Relaxed crystal structures

YCr4Ga8 (I4/mmm), relaxed in r2SCAN:
{"group": "I4/mmm", "cell": {"a": 8.922, "c": 5.287}, "sites": [["Y", "2a", 0, 0, 0], ["Cr", "8f", 0.25, 0.25, 0.25], ["Ga", "8i", 0.3459, 0, 0], ["Ga", "8j", 0.2739, 0.5, 0]]}
